Relaxed structures: Cmcm ZrTe5(010) on Cmcm CrB(111)

2 cells of ZrTe5(010) on 7 of CrB(111), with [100] along [31-4]; the film is strained by +3.9% and +1.3% in the plane and −1.1% along its normal. The learned potential PET-MAD placed the film on the substrate, for up to three pairs of terminations. DFT then relaxed up to 6 Å on each side of the interface, with the rest of the substrate held and the rest of the film rigid, and the same atoms of each slab alone.

The interface (84 B, 84 Cr, 40 Te and 8 Zr atoms), relaxed in r2SCAN+rVV10:
216
Lattice="-7.1791 -4.0279 0 7.1876 -12.0838 0 0 0 38.4" pbc="T T F"
B 0.508 -12.777 7.128
B 4.612 -12.777 7.128
B -0.52 -8.749 7.128
B 3.584 -8.749 7.128
B -5.651 -4.721 7.128
B -1.548 -4.721 7.128
B 2.556 -4.721 7.128
Cr -1.584 -12.232 7.441
Cr 2.52 -12.232 7.441
Cr 6.623 -12.232 7.441
Cr -2.612 -8.205 7.441
Cr 1.492 -8.205 7.441
Cr -3.64 -4.177 7.441
Cr 0.463 -4.177 7.441
B -0.538 -14.064 7.596
B 3.566 -14.064 7.596
B -1.566 -10.036 7.596
B 2.538 -10.036 7.596
B -2.594 -6.008 7.596
B 1.51 -6.008 7.596
B 0.482 -1.98 7.596
Cr 1.508 -14.725 7.725
Cr 0.48 -10.697 7.725
Cr 4.583 -10.697 7.725
Cr -4.652 -6.669 7.725
Cr -0.549 -6.669 7.725
Cr 3.555 -6.669 7.725
Cr -1.576 -2.641 7.725
B -1.523 -13.42 9.086
B 2.581 -13.42 9.086
B -2.551 -9.392 9.086
B 1.553 -9.392 9.086
B -3.579 -5.364 9.086
B 0.525 -5.364 9.086
B -0.503 -1.336 9.086
Cr 0.502 -12.788 9.282
Cr 4.605 -12.788 9.282
Cr -0.526 -8.76 9.282
Cr 3.577 -8.76 9.282
Cr -5.658 -4.732 9.282
Cr -1.554 -4.732 9.282
Cr 2.549 -4.732 9.282
Cr -1.539 -11.229 9.606
Cr 2.564 -11.229 9.606
Cr 6.668 -11.229 9.606
Cr -2.567 -7.201 9.606
Cr 1.536 -7.201 9.606
Cr -3.595 -3.173 9.606
Cr 0.508 -3.173 9.606
B 1.532 -14.637 9.802
B 0.504 -10.609 9.802
B 4.607 -10.609 9.802
B -4.628 -6.581 9.802
B -0.524 -6.581 9.802
B 3.579 -6.581 9.802
B -1.552 -2.553 9.802
B 0.511 -13.924 11.058
B -0.517 -9.896 11.058
B 3.587 -9.896 11.058
B -5.648 -5.868 11.058
B -1.545 -5.868 11.058
B 2.559 -5.868 11.058
B -2.573 -1.84 11.058
Cr -1.541 -13.316 11.217
Cr 2.563 -13.316 11.217
Cr -2.569 -9.288 11.217
Cr 1.535 -9.288 11.217
Cr -3.597 -5.26 11.217
Cr 0.507 -5.26 11.217
Cr -0.521 -1.232 11.217
Cr 0.508 -11.744 11.618
Cr 4.611 -11.744 11.618
Cr -4.624 -7.716 11.618
Cr -0.52 -7.716 11.618
Cr 3.583 -7.716 11.618
Cr -5.652 -3.688 11.618
Cr -1.548 -3.688 11.618
B -0.516 -15.166 11.777
B -1.544 -11.138 11.777
B 2.559 -11.138 11.777
B -2.572 -7.11 11.777
B 1.531 -7.11 11.777
B -3.6 -3.083 11.777
B 0.503 -3.083 11.777
B 2.564 -14.444 13.028
B -2.568 -10.416 13.028
B 1.536 -10.416 13.028
B 5.639 -10.416 13.028
B -3.596 -6.389 13.028
B 0.508 -6.389 13.028
B -0.52 -2.361 13.028
Cr 0.512 -13.839 13.187
Cr -0.516 -9.811 13.187
Cr 3.587 -9.811 13.187
Cr -5.648 -5.783 13.187
Cr -1.544 -5.783 13.187
Cr 2.559 -5.783 13.187
Cr -2.572 -1.755 13.187
Cr -1.542 -12.264 13.608
Cr 2.56 -12.26 13.609
Cr 6.663 -12.262 13.614
Cr -2.574 -8.227 13.611
Cr 1.529 -8.228 13.608
Cr -3.597 -4.197 13.621
Cr 0.497 -4.199 13.623
B 0.514 -11.659 13.759
B 4.614 -11.663 13.757
B -4.629 -7.623 13.759
B -0.519 -7.63 13.765
B 3.582 -7.637 13.751
B -5.649 -3.603 13.762
B -1.548 -3.599 13.768
B 0.515 -14.965 15.014
B -0.509 -10.938 15.007
B 3.593 -10.939 15.001
B -1.546 -6.904 15.02
B 2.557 -6.918 15.002
B -2.56 -2.879 15.035
B 1.526 -2.879 15.025
Cr 2.577 -14.358 15.209
Cr -2.562 -10.345 15.17
Cr 1.537 -10.332 15.191
Cr 5.64 -10.345 15.2
Cr -3.607 -6.299 15.206
Cr 0.502 -6.306 15.215
Cr -0.525 -2.283 15.233
Cr 3.604 -8.77 15.537
Cr -5.628 -4.74 15.545
Cr 2.563 -4.737 15.528
Cr 0.541 -12.788 15.551
Cr 4.646 -12.789 15.561
Cr -0.512 -8.773 15.565
Cr -1.536 -4.73 15.566
B -1.536 -12.164 15.739
B 2.56 -12.152 15.746
B -2.579 -8.135 15.735
B 6.664 -12.168 15.761
B 1.534 -8.159 15.759
B -3.598 -4.108 15.764
B 0.496 -4.1 15.778
Cr 0.562 -14.882 17.084
B -2.535 -11.492 17.122
B 1.571 -11.488 17.139
Cr 3.662 -10.882 17.101
Cr -0.471 -10.842 17.106
B -3.592 -7.475 17.108
B 0.485 -7.483 17.06
Cr -1.527 -6.829 17.136
Cr 2.625 -6.825 17.095
B -4.611 -3.447 17.142
Cr 1.583 -2.812 17.142
B 5.692 -11.494 17.242
Cr -2.527 -2.833 17.177
B -0.487 -3.465 17.256
Cr 2.61 -13.352 17.412
Cr -1.475 -13.329 17.39
Cr -2.593 -9.324 17.368
Cr -3.58 -5.297 17.447
Cr 0.546 -5.312 17.427
Cr 1.57 -9.237 17.541
Cr -0.462 -1.238 17.477
B 0.594 -12.789 17.745
B 4.636 -12.77 17.694
B 3.637 -8.722 17.673
B -5.652 -4.691 17.684
B -1.542 -4.745 17.746
B 2.54 -4.702 17.653
B -0.501 -8.762 17.765
Te -0.678 -11.849 19.549
Te 3.161 -10.072 19.544
Te -1.886 -8.084 19.514
Te 1.74 -6.961 19.516
Te -3.626 -2.398 19.565
Te -4.251 -5.972 19.982
Te -0.079 -1.306 20.217
Zr 0.526 -9.361 20.686
Te -0.519 -4.638 20.861
Zr 4.051 -7.702 21.191
Te 0.808 -14.36 21.316
Te 4.553 -12.427 21.345
Te -4.022 -9.278 22.317
Te 1.569 -11.568 22.523
Te -0.421 -6.937 22.465
Zr -5.128 -4.636 22.515
Zr -1.427 -2.676 22.645
Te 5.547 -9.799 22.668
Te -1.399 -10.223 22.938
Te 2.233 -8.797 23.102
Te -2.565 -4.891 24.204
Te 1.024 -2.877 24.204
Te -3.935 -2.51 24.202
Te -0.346 -0.496 24.202
Te 1.027 -10.936 26.231
Te 4.616 -8.922 26.231
Te -0.34 -8.553 26.234
Te 3.25 -6.539 26.234
Te -5.066 -4.672 27.651
Te -1.476 -2.658 27.651
Zr -1.449 -10.751 27.904
Zr 2.141 -8.737 27.904
Te 2.585 -13.551 28.294
Te 6.174 -11.537 28.294
Te -1.89 -5.943 28.294
Te 1.7 -3.929 28.294
Te -0.087 -13.009 29.411
Te 3.503 -10.995 29.411
Te -2.813 -8.508 29.404
Te 0.776 -6.494 29.404
Zr -3.252 -3.701 29.825
Zr 0.337 -1.687 29.825
Te 0.323 -9.709 30.085
Te 3.913 -7.695 30.085
Te -4.362 -5.906 31.502
Te -0.773 -3.892 31.502
Te -5.724 -3.528 31.514
Te -2.134 -1.514 31.514

The strained slab of Cmcm ZrTe5(010) alone (40 Te and 8 Zr atoms), relaxed in r2SCAN+rVV10:
48
Lattice="-7.1791 -4.0279 0 7.1876 -12.0838 0 0 0 25.6" pbc="T T F"
Te -0.821 -12.012 6.497
Te 2.768 -9.998 6.497
Te -2.175 -9.631 6.485
Te 1.414 -7.617 6.485
Te -3.316 -3.741 7.926
Te 0.273 -1.726 7.927
Zr 0.294 -9.808 8.162
Zr 3.883 -7.794 8.162
Te 0.74 -14.635 8.596
Te 4.327 -12.622 8.596
Te -3.74 -6.994 8.578
Te -0.15 -4.981 8.58
Te 1.648 -12.031 9.703
Te 5.238 -10.018 9.702
Te -1.063 -7.581 9.684
Te 2.527 -5.567 9.685
Zr -5.096 -4.774 10.114
Zr -1.506 -2.76 10.114
Te -1.515 -10.791 10.345
Te 2.074 -8.777 10.345
Te -2.615 -4.96 11.785
Te 0.975 -2.946 11.785
Te -3.985 -2.579 11.782
Te -0.396 -0.565 11.782
Te 0.977 -11.005 13.812
Te 4.567 -8.991 13.812
Te -0.389 -8.622 13.814
Te 3.2 -6.608 13.814
Te -5.116 -4.741 15.232
Te -1.526 -2.727 15.232
Zr -1.498 -10.82 15.485
Zr 2.091 -8.806 15.485
Te 2.535 -13.62 15.874
Te 6.124 -11.606 15.874
Te -1.94 -6.011 15.875
Te 1.65 -3.997 15.875
Te -0.136 -13.078 16.991
Te 3.453 -11.064 16.991
Te -2.863 -8.577 16.985
Te 0.726 -6.563 16.985
Zr -3.302 -3.769 17.406
Zr 0.288 -1.755 17.406
Te 0.274 -9.778 17.665
Te 3.863 -7.764 17.665
Te -4.412 -5.974 19.082
Te -0.822 -3.961 19.082
Te -5.774 -3.596 19.094
Te -2.184 -1.582 19.094
